Relaxed structures from a DFT study of bis(N,N'-diisopropylacetamidinato)iron adsorbed on bare Cu(111)

They can include metastable forms and reference structures, such as a clean host or a free molecule. Learned potentials proposed many of the starting structures, and made any amorphous part.

The free adsorbate (C16FeH34N4, net moment 4 μB), relaxed in rev-vdW-DF2:
55
C16FeH34N4
Fe -0.015 -0.003 -0.045
C 1.371 0.256 -3.415
C 1.802 1.341 -2.43
C 3.272 1.164 -2.026
N 0.936 1.282 -1.268
C 0.721 2.291 -0.415
C 1.181 3.712 -0.613
N 0.042 1.876 0.661
C -0.489 2.759 1.682
C -0.466 2.03 3.025
C -1.915 3.201 1.324
H 1.454 -0.734 -2.94
H 2.003 0.266 -4.315
H 0.324 0.399 -3.716
H 1.696 2.321 -2.939
H 3.933 1.19 -2.906
H 3.59 1.955 -1.331
H 3.401 0.195 -1.519
H 1.908 3.991 0.166
H 1.656 3.853 -1.591
H 0.335 4.409 -0.533
H 0.144 3.664 1.771
H -0.876 2.662 3.827
H -1.071 1.111 2.961
H 0.56 1.74 3.293
H -2.565 2.316 1.24
H -2.331 3.869 2.093
H -1.937 3.727 0.358
C -3.092 -0.59 -1.923
C -2.83 -1.541 -0.756
C -3.795 -1.267 0.404
N -1.451 -1.383 -0.331
C -0.744 -2.295 0.345
C -1.181 -3.712 0.614
N 0.419 -1.787 0.768
C 1.478 -2.567 1.382
C 2.443 -3.098 0.313
C 2.214 -1.69 2.394
H -4.129 -0.68 -2.279
H -2.92 0.45 -1.604
H -2.411 -0.804 -2.759
H -3.003 -2.575 -1.117
H -3.62 -1.962 1.239
H -3.641 -0.243 0.779
H -4.843 -1.368 0.084
H -0.422 -4.426 0.264
H -1.307 -3.874 1.696
H -2.13 -3.945 0.12
H 1.048 -3.432 1.924
H 3.253 -3.689 0.766
H 2.89 -2.252 -0.233
H 1.918 -3.73 -0.418
H 2.634 -0.808 1.886
H 1.526 -1.335 3.174
H 3.036 -2.242 2.872

The free adsorbate (C16FeH34N4, net moment 4 μB), relaxed in vdW-DF2:
55
C16FeH34N4
Fe -0.012 -0.003 -0.038
C 1.01 0.448 -3.595
C 1.599 1.456 -2.589
C 3.103 1.185 -2.345
N 0.84 1.368 -1.335
C 0.742 2.347 -0.42
C 1.203 3.783 -0.623
N 0.183 1.907 0.72
C -0.237 2.779 1.825
C -0.049 2.026 3.156
C -1.709 3.221 1.641
H 1.084 -0.568 -3.199
H 1.547 0.491 -4.545
H -0.045 0.662 -3.78
H 1.496 2.46 -3.026
H 3.667 1.234 -3.281
H 3.524 1.916 -1.651
H 3.235 0.191 -1.91
H 1.987 4.034 0.097
H 1.594 3.947 -1.624
H 0.377 4.478 -0.46
H 0.391 3.68 1.856
H -0.358 2.645 4.001
H -0.647 1.11 3.158
H 0.997 1.744 3.294
H -2.36 2.342 1.614
H -2.031 3.867 2.462
H -1.841 3.766 0.703
C -2.895 -0.814 -2.257
C -2.753 -1.679 -0.991
C -3.842 -1.327 0.05
N -1.409 -1.478 -0.432
C -0.762 -2.351 0.359
C -1.203 -3.783 0.626
N 0.34 -1.806 0.902
C 1.356 -2.563 1.645
C 2.461 -3.076 0.69
C 1.95 -1.658 2.742
H -3.883 -0.943 -2.705
H -2.762 0.243 -2.01
H -2.138 -1.086 -2.996
H -2.887 -2.729 -1.288
H -3.755 -1.959 0.938
H -3.732 -0.285 0.365
H -4.843 -1.46 -0.369
H -0.414 -4.485 0.349
H -1.406 -3.924 1.691
H -2.101 -4.042 0.07
H 0.896 -3.431 2.137
H 3.223 -3.637 1.238
H 2.942 -2.23 0.191
H 2.041 -3.728 -0.081
H 2.405 -0.771 2.292
H 1.17 -1.324 3.43
H 2.716 -2.189 3.312
